Relaxed structures from a DFT study of a neutral Si atom on Ga's site in clean GaAs(001)-c(4×4)β

They can include metastable forms and reference structures, such as a clean host or a free molecule. Learned potentials proposed many of the starting structures, and made any amorphous part.

A slab (As62Ga47H12Si), relaxed in r2SCAN+rVV10 with the first 28 atoms held:
122
Lattice="11.2954 0 0 0 11.2954 0 0 0 32.5" pbc="T T F"
H 3.413 0.589 6
H 9.061 0.589 6
H 5.058 2.235 6
H 10.706 2.235 6
H 0.589 3.413 6
H 6.237 3.413 6
H 3.413 6.237 6
H 9.061 6.237 6
H 5.058 7.882 6
H 10.706 7.882 6
H 0.589 9.061 6
H 6.237 9.061 6
As 4.236 1.412 6.994
As 9.883 1.412 6.994
As 1.412 4.236 6.994
As 7.06 4.236 6.994
As 4.236 7.06 6.994
As 9.883 7.06 6.994
As 1.412 9.883 6.994
As 7.06 9.883 6.994
Ga 0 0 8.406
Ga 5.648 0 8.406
Ga 2.824 2.824 8.406
Ga 8.472 2.824 8.406
Ga 0 5.648 8.406
Ga 5.648 5.648 8.406
Ga 2.824 8.472 8.406
Ga 8.472 8.472 8.406
As 1.418 1.375 9.817
As 7.071 1.373 9.816
As 4.196 4.247 9.818
As 9.85 4.244 9.817
As 1.424 7.02 9.819
As 7.069 7.025 9.816
As 4.198 9.89 9.817
As 9.844 9.895 9.82
Ga 5.61 2.785 11.193
Ga 11.258 2.785 11.208
Ga 5.609 8.433 11.206
Ga 11.257 8.433 11.2
Ga 2.75 5.572 11.267
Ga 8.403 5.579 11.251
Ga 2.742 11.214 11.253
Ga 8.395 11.223 11.267
As 4.184 1.36 12.606
As 9.828 1.371 12.632
As 6.999 4.175 12.648
As 4.195 7.005 12.63
As 9.835 7.011 12.616
As 1.355 4.165 12.675
As 1.347 9.818 12.663
As 6.987 9.826 12.673
Ga 8.423 8.408 14.05
Ga 2.775 2.728 14.057
Ga 8.432 2.799 14.058
Ga 5.62 5.606 14.055
Ga 11.228 5.598 14.053
Ga 2.784 8.413 14.053
Ga 5.549 11.243 14.057
Ga 11.233 11.251 14.054
As 1.37 6.993 15.435
As 9.814 9.839 15.443
As 1.352 1.354 15.476
As 6.976 1.386 15.467
As 4.212 4.155 15.475
As 9.835 4.186 15.487
As 7.01 7.012 15.478
As 4.178 9.823 15.487
Si 5.596 2.768 16.847
Ga 11.248 8.417 16.845
Ga 11.248 2.768 16.914
Ga 2.759 5.595 16.883
Ga 8.41 5.595 16.892
Ga 5.6 8.415 16.915
Ga 2.762 11.242 16.891
Ga 8.413 11.24 16.883
As 4.229 1.422 18.249
As 9.825 1.324 18.282
As 6.95 4.119 18.256
As 1.379 4.196 18.29
As 4.148 6.999 18.286
As 9.853 7.016 18.277
As 1.331 9.822 18.28
As 7.024 9.848 18.293
Ga 8.406 2.707 19.707
Ga 2.797 2.824 19.74
Ga 5.495 5.528 19.699
Ga 11.264 5.61 19.71
Ga 2.732 8.417 19.711
Ga 8.488 8.47 19.7
Ga 11.222 11.211 19.739
Ga 5.631 11.276 19.71
As 7.007 6.984 20.911
As 1.377 1.353 21.028
As 9.879 4.115 21.02
As 4.108 9.919 21.023
As 7.006 1.357 21.186
As 1.353 7.01 21.169
As 9.844 9.835 21.238
As 4.17 4.171 21.257
Ga 5.578 8.431 22.23
Ga 8.424 5.571 22.267
Ga 11.289 2.722 22.519
Ga 2.724 0 22.556
Ga 8.509 0.084 22.677
Ga 5.514 2.622 22.694
Ga 2.614 5.522 22.678
Ga 0.094 8.501 22.68
As 7.123 4.271 23.827
As 9.733 6.887 23.811
As 4.273 7.133 23.797
As 6.891 9.725 23.794
As 10.058 1.329 24.107
As 3.976 1.378 24.136
As 1.37 3.971 24.106
As 1.334 10.043 24.125
As 8.932 3.26 25.227
As 10.735 5.085 25.227
As 6.097 6.116 25.201
As 7.896 7.902 25.202
As 3.278 8.918 25.225
As 5.102 10.724 25.223

A slab (As62Ga47H12Si), relaxed in r2SCAN+rVV10 with the first 28 atoms held:
122
Lattice="11.2954 0 0 0 11.2954 0 0 0 32.5" pbc="T T F"
H 3.413 0.589 6
H 9.061 0.589 6
H 5.058 2.235 6
H 10.706 2.235 6
H 0.589 3.413 6
H 6.237 3.413 6
H 3.413 6.237 6
H 9.061 6.237 6
H 5.058 7.882 6
H 10.706 7.882 6
H 0.589 9.061 6
H 6.237 9.061 6
As 4.236 1.412 6.994
As 9.883 1.412 6.994
As 1.412 4.236 6.994
As 7.06 4.236 6.994
As 4.236 7.06 6.994
As 9.883 7.06 6.994
As 1.412 9.883 6.994
As 7.06 9.883 6.994
Ga 0 0 8.406
Ga 5.648 0 8.406
Ga 2.824 2.824 8.406
Ga 8.472 2.824 8.406
Ga 0 5.648 8.406
Ga 5.648 5.648 8.406
Ga 2.824 8.472 8.406
Ga 8.472 8.472 8.406
As 1.423 1.374 9.81
As 7.075 1.371 9.822
As 9.846 4.245 9.814
As 4.195 4.251 9.823
As 1.424 7.016 9.823
As 7.07 7.022 9.812
As 4.197 9.895 9.811
As 9.84 9.896 9.824
Ga 5.618 2.793 11.196
Ga 11.26 2.784 11.19
Ga 5.608 8.435 11.188
Ga 11.251 8.426 11.197
Ga 2.748 11.222 11.249
Ga 2.749 5.573 11.284
Ga 8.397 5.573 11.254
Ga 8.397 11.222 11.285
As 4.188 1.364 12.604
As 9.857 1.372 12.63
As 4.197 7.034 12.628
As 9.831 7.007 12.617
As 1.348 9.82 12.649
As 1.339 4.15 12.675
As 7.001 4.177 12.661
As 6.973 9.81 12.672
Ga 2.802 2.756 14.055
Ga 8.441 2.777 14.053
Ga 5.598 5.616 14.051
Ga 11.219 5.589 14.053
Ga 2.762 8.421 14.054
Ga 8.415 8.398 14.051
Ga 11.241 11.228 14.057
Ga 5.576 11.269 14.052
As 7.019 1.356 15.43
As 4.183 4.198 15.44
As 1.361 6.994 15.43
As 9.815 9.829 15.44
As 1.392 1.327 15.508
As 9.836 4.177 15.492
As 7 7.013 15.484
As 4.151 9.863 15.517
Ga 5.597 2.765 16.818
Ga 11.252 8.42 16.818
Ga 11.246 2.77 16.945
Ga 2.763 5.595 16.855
Ga 8.41 5.595 16.921
Ga 5.602 8.414 16.945
Si 2.764 11.242 16.903
Ga 8.41 11.242 16.855
As 4.162 1.353 18.242
As 1.363 9.85 18.248
As 9.805 1.327 18.282
As 6.975 4.137 18.285
As 1.389 4.206 18.289
As 4.152 6.982 18.287
As 9.873 7.036 18.278
As 7.029 9.859 18.294
Ga 8.402 2.74 19.711
Ga 2.767 2.79 19.736
Ga 5.533 5.524 19.698
Ga 11.268 5.611 19.711
Ga 2.768 8.414 19.712
Ga 8.489 8.475 19.698
Ga 5.593 11.245 19.712
Ga 11.217 11.246 19.735
As 7.009 7.002 20.922
As 9.896 4.115 21.032
As 1.357 1.357 21.056
As 4.109 9.901 21.061
As 6.987 1.36 21.159
As 4.173 4.156 21.226
As 1.355 7.024 21.159
As 9.855 9.837 21.226
Ga 8.431 5.578 22.256
Ga 5.588 8.424 22.264
Ga 11.282 2.73 22.548
Ga 2.714 -0.001 22.57
Ga 8.495 0.092 22.656
Ga 5.505 2.617 22.683
Ga 2.623 5.514 22.656
Ga 0.099 8.506 22.682
As 7.125 4.272 23.81
As 9.738 6.885 23.808
As 4.279 7.115 23.811
As 6.895 9.732 23.813
As 10.033 1.33 24.109
As 3.965 1.39 24.137
As 1.386 3.976 24.111
As 1.325 10.044 24.139
As 8.918 3.273 25.227
As 10.737 5.092 25.226
As 6.115 6.099 25.209
As 7.912 7.895 25.208
As 3.277 8.915 25.228
As 5.093 10.733 25.226

A slab (As62Ga47H12Si, net moment 0.9 μB), relaxed in r2SCAN+rVV10 with the first 28 atoms held:
122
Lattice="11.2954 0 0 0 11.2954 0 0 0 32.5" pbc="T T F"
H 3.413 0.589 6
H 9.061 0.589 6
H 5.058 2.235 6
H 10.706 2.235 6
H 0.589 3.413 6
H 6.237 3.413 6
H 3.413 6.237 6
H 9.061 6.237 6
H 5.058 7.882 6
H 10.706 7.882 6
H 0.589 9.061 6
H 6.237 9.061 6
As 4.236 1.412 6.994
As 9.883 1.412 6.994
As 1.412 4.236 6.994
As 7.06 4.236 6.994
As 4.236 7.06 6.994
As 9.883 7.06 6.994
As 1.412 9.883 6.994
As 7.06 9.883 6.994
Ga 0 0 8.406
Ga 5.648 0 8.406
Ga 2.824 2.824 8.406
Ga 8.472 2.824 8.406
Ga 0 5.648 8.406
Ga 5.648 5.648 8.406
Ga 2.824 8.472 8.406
Ga 8.472 8.472 8.406
As 1.423 1.372 9.814
As 7.069 1.383 9.826
As 4.196 4.247 9.815
As 9.836 4.246 9.821
As 1.434 7.019 9.826
As 7.071 7.02 9.807
As 4.199 9.882 9.822
As 9.845 9.895 9.82
Ga 5.583 2.782 11.205
Ga 11.252 2.781 11.192
Ga 5.636 8.433 11.196
Ga 11.264 8.436 11.201
Ga 2.745 5.547 11.272
Ga 8.399 5.596 11.261
Ga 2.748 11.215 11.257
Ga 8.399 11.227 11.268
As 4.186 1.352 12.618
As 9.833 1.38 12.619
As 4.224 6.986 12.646
As 9.845 7.011 12.615
As 1.33 4.161 12.664
As 6.969 4.202 12.687
As 1.36 9.81 12.663
As 6.991 9.82 12.66
Ga 2.772 2.753 14.037
Si 5.589 5.6 14.05
Ga 8.423 8.403 14.032
Ga 8.437 2.774 14.089
Ga 11.223 5.594 14.063
Ga 2.79 8.418 14.089
Ga 5.578 11.238 14.063
Ga 11.24 11.255 14.059
As 7.013 1.346 15.442
As 4.211 4.215 15.412
As 1.354 7.003 15.443
As 6.978 6.968 15.44
As 9.819 9.822 15.439
As 1.37 1.36 15.476
As 9.835 4.185 15.499
As 4.18 9.838 15.498
Ga 5.622 2.767 16.853
Ga 11.256 2.761 16.917
Ga 2.765 5.614 16.861
Ga 8.404 5.57 16.926
Ga 5.579 8.407 16.917
Ga 11.245 8.426 16.854
Ga 2.758 11.247 16.926
Ga 8.424 11.237 16.862
As 9.828 1.323 18.286
As 4.189 1.403 18.272
As 6.983 4.147 18.304
As 1.404 4.184 18.279
As 4.154 6.983 18.297
As 9.847 7.029 18.267
As 1.323 9.821 18.292
As 7.029 9.841 18.274
Ga 8.419 2.731 19.708
Ga 5.521 5.52 19.717
Ga 11.269 5.601 19.684
Ga 2.737 8.413 19.708
Ga 8.489 8.483 19.704
Ga 5.602 11.268 19.684
Ga 2.791 2.785 19.756
Ga 11.226 11.225 19.756
As 7.008 7.003 20.921
As 9.904 4.115 21.03
As 4.117 9.901 21.031
As 1.362 1.357 21.092
As 7.005 1.347 21.151
As 1.352 7.001 21.151
As 4.16 4.158 21.261
As 9.85 9.847 21.254
Ga 5.586 8.43 22.248
Ga 8.434 5.582 22.25
Ga 11.275 2.742 22.569
Ga 2.744 11.27 22.572
Ga 8.502 0.111 22.669
Ga 5.512 2.592 22.669
Ga 2.595 5.508 22.671
Ga 0.116 8.498 22.669
As 7.101 4.282 23.793
As 9.726 6.911 23.8
As 4.287 7.098 23.791
As 6.915 9.721 23.8
As 9.987 1.386 24.147
As 1.39 9.981 24.149
As 4.029 1.326 24.155
As 1.33 4.023 24.156
As 6.106 6.103 25.212
As 7.9 7.897 25.218
As 8.876 3.314 25.257
As 10.692 5.131 25.26
As 3.32 8.871 25.256
As 5.137 10.688 25.26

A slab (As62Ga47H12Si, net moment 0.9 μB), relaxed in r2SCAN+rVV10 with the first 28 atoms held:
122
Lattice="11.2954 0 0 0 11.2954 0 0 0 32.5" pbc="T T F"
H 3.413 0.589 6
H 9.061 0.589 6
H 5.058 2.235 6
H 10.706 2.235 6
H 0.589 3.413 6
H 6.237 3.413 6
H 3.413 6.237 6
H 9.061 6.237 6
H 5.058 7.882 6
H 10.706 7.882 6
H 0.589 9.061 6
H 6.237 9.061 6
As 4.236 1.412 6.994
As 9.883 1.412 6.994
As 1.412 4.236 6.994
As 7.06 4.236 6.994
As 4.236 7.06 6.994
As 9.883 7.06 6.994
As 1.412 9.883 6.994
As 7.06 9.883 6.994
Ga 0 0 8.406
Ga 5.648 0 8.406
Ga 2.824 2.824 8.406
Ga 8.472 2.824 8.406
Ga 0 5.648 8.406
Ga 5.648 5.648 8.406
Ga 2.824 8.472 8.406
Ga 8.472 8.472 8.406
As 1.41 1.376 9.823
As 7.071 1.373 9.814
As 4.207 4.245 9.827
As 9.844 4.247 9.808
As 1.424 7.021 9.818
As 7.071 7.012 9.82
As 4.196 9.895 9.813
As 9.843 9.906 9.826
Ga 5.607 2.759 11.205
Ga 11.258 2.812 11.198
Ga 5.606 8.429 11.19
Ga 11.261 8.439 11.2
Ga 2.754 5.576 11.267
Ga 8.421 5.576 11.261
Ga 2.743 11.219 11.258
Ga 8.371 11.219 11.273
As 4.178 1.36 12.618
As 9.808 1.401 12.649
As 4.204 7.01 12.616
As 9.836 7.021 12.615
As 7.026 4.144 12.687
As 1.348 4.169 12.663
As 1.341 9.829 12.663
As 6.983 9.803 12.661
Ga 11.223 5.599 14.039
Ga 5.575 11.239 14.04
Ga 2.772 2.757 14.06
Si 8.43 2.773 14.056
Ga 5.592 5.611 14.083
Ga 2.79 8.418 14.063
Ga 8.42 8.404 14.058
Ga 11.24 11.254 14.086
As 7.04 1.387 15.404
As 4.171 4.19 15.446
As 1.354 6.997 15.437
As 9.826 9.823 15.447
As 1.369 1.354 15.483
As 9.794 4.158 15.458
As 7.008 7.011 15.483
As 4.187 9.84 15.492
Ga 11.245 2.743 16.914
Ga 5.596 2.794 16.852
Ga 2.753 5.595 16.863
Ga 8.381 5.595 16.927
Ga 5.598 8.419 16.92
Ga 11.255 8.417 16.856
Ga 2.768 11.237 16.926
Ga 8.444 11.25 16.859
As 9.824 1.329 18.3
As 4.204 1.39 18.272
As 1.372 4.189 18.279
As 6.98 4.151 18.303
As 4.149 6.988 18.282
As 9.861 7.014 18.269
As 1.326 9.819 18.294
As 7.024 9.875 18.273
Ga 8.41 2.741 19.716
Ga 2.785 2.784 19.736
Ga 5.511 5.53 19.708
Ga 11.264 5.6 19.705
Ga 2.742 8.409 19.706
Ga 8.491 8.491 19.684
Ga 5.603 11.276 19.704
Ga 11.232 11.223 19.76
As 7.006 7.014 20.906
As 9.894 4.118 21.045
As 4.115 9.9 21.036
As 1.364 1.36 21.09
As 7.004 1.357 21.166
As 4.152 4.161 21.249
As 1.355 7.005 21.158
As 9.847 9.846 21.249
Ga 8.42 5.593 22.248
Ga 5.587 8.43 22.246
Ga 11.275 2.741 22.573
Ga 2.742 11.272 22.573
Ga 8.506 0.113 22.672
Ga 5.501 2.603 22.671
Ga 2.596 5.507 22.67
Ga 0.113 8.504 22.669
As 7.091 4.293 23.793
As 9.719 6.918 23.796
As 4.288 7.099 23.79
As 6.914 9.724 23.797
As 4.025 1.329 24.157
As 9.988 1.387 24.153
As 1.327 4.029 24.158
As 1.386 9.986 24.151
As 6.102 6.11 25.215
As 7.902 7.907 25.218
As 8.872 3.321 25.253
As 10.686 5.138 25.257
As 3.32 8.873 25.255
As 5.136 10.69 25.259

A slab (As62Ga47H12Si, net moment 0.9 μB), relaxed in r2SCAN+rVV10 with the first 28 atoms held:
122
Lattice="11.2954 0 0 0 11.2954 0 0 0 32.5" pbc="T T F"
H 3.413 0.589 6
H 9.061 0.589 6
H 5.058 2.235 6
H 10.706 2.235 6
H 0.589 3.413 6
H 6.237 3.413 6
H 3.413 6.237 6
H 9.061 6.237 6
H 5.058 7.882 6
H 10.706 7.882 6
H 0.589 9.061 6
H 6.237 9.061 6
As 4.236 1.412 6.994
As 9.883 1.412 6.994
As 1.412 4.236 6.994
As 7.06 4.236 6.994
As 4.236 7.06 6.994
As 9.883 7.06 6.994
As 1.412 9.883 6.994
As 7.06 9.883 6.994
Ga 0 0 8.406
Ga 5.648 0 8.406
Ga 2.824 2.824 8.406
Ga 8.472 2.824 8.406
Ga 0 5.648 8.406
Ga 5.648 5.648 8.406
Ga 2.824 8.472 8.406
Ga 8.472 8.472 8.406
As 1.424 1.373 9.809
As 7.058 1.375 9.827
As 4.196 4.247 9.814
As 9.855 4.245 9.821
As 1.422 7.012 9.826
As 7.071 7.021 9.812
As 4.195 9.907 9.821
As 9.844 9.895 9.82
Ga 5.61 2.811 11.207
Ga 11.255 2.759 11.196
Ga 5.612 8.439 11.188
Ga 11.253 8.428 11.202
Ga 2.773 5.576 11.272
Ga 8.401 5.575 11.256
Ga 2.723 11.218 11.265
Ga 8.39 11.22 11.267
As 4.153 1.392 12.65
As 9.831 1.371 12.617
As 4.196 7.03 12.614
As 9.841 7 12.616
As 1.369 4.136 12.688
As 7.005 4.177 12.661
As 1.346 9.81 12.664
As 6.978 9.821 12.659
Ga 5.59 5.612 14.034
Ga 11.236 11.256 14.034
Si 2.772 2.761 14.054
Ga 8.433 2.774 14.063
Ga 11.22 5.596 14.09
Ga 2.79 8.418 14.064
Ga 8.419 8.404 14.056
Ga 5.576 11.237 14.09
As 1.391 1.388 15.441
As 7.016 1.354 15.442
As 4.147 4.157 15.411
As 1.359 7.012 15.443
As 9.83 9.84 15.439
As 9.814 4.19 15.498
As 7 6.996 15.477
As 4.181 9.822 15.499
Ga 5.588 2.739 16.852
Ga 11.249 2.797 16.915
Ga 2.732 5.585 16.861
Ga 8.399 5.605 16.93
Ga 5.609 8.407 16.923
Ga 11.243 8.429 16.854
Ga 2.789 11.248 16.922
Ga 8.42 11.239 16.862
As 9.837 1.327 18.271
As 4.189 1.391 18.301
As 1.385 4.189 18.308
As 6.964 4.152 18.274
As 4.152 6.97 18.268
As 9.857 7.033 18.282
As 1.322 9.838 18.277
As 7.027 9.857 18.29
Ga 8.408 2.741 19.684
Ga 5.513 5.519 19.705
Ga 11.259 5.611 19.709
Ga 2.74 8.409 19.684
Ga 8.489 8.489 19.707
Ga 5.605 11.265 19.709
Ga 2.784 2.785 19.768
Ga 11.226 11.231 19.755
As 7.001 7.003 20.913
As 9.885 4.116 21.031
As 4.111 9.89 21.031
As 1.355 1.357 21.1
As 7.01 1.361 21.152
As 1.358 7.014 21.152
As 4.159 4.163 21.262
As 9.85 9.854 21.254
Ga 5.581 8.423 22.248
Ga 8.418 5.583 22.251
Ga 11.261 2.744 22.57
Ga 2.739 11.264 22.572
Ga 8.502 0.118 22.67
Ga 5.513 2.6 22.67
Ga 2.595 5.516 22.671
Ga 0.115 8.506 22.67
As 7.093 4.289 23.803
As 9.719 6.917 23.793
As 4.286 7.098 23.8
As 6.912 9.723 23.792
As 4.027 1.326 24.147
As 1.322 4.031 24.148
As 9.984 1.389 24.154
As 1.385 9.986 24.156
As 6.106 6.113 25.222
As 7.901 7.907 25.215
As 8.873 3.322 25.259
As 10.688 5.141 25.254
As 3.319 8.875 25.259
As 5.137 10.691 25.253
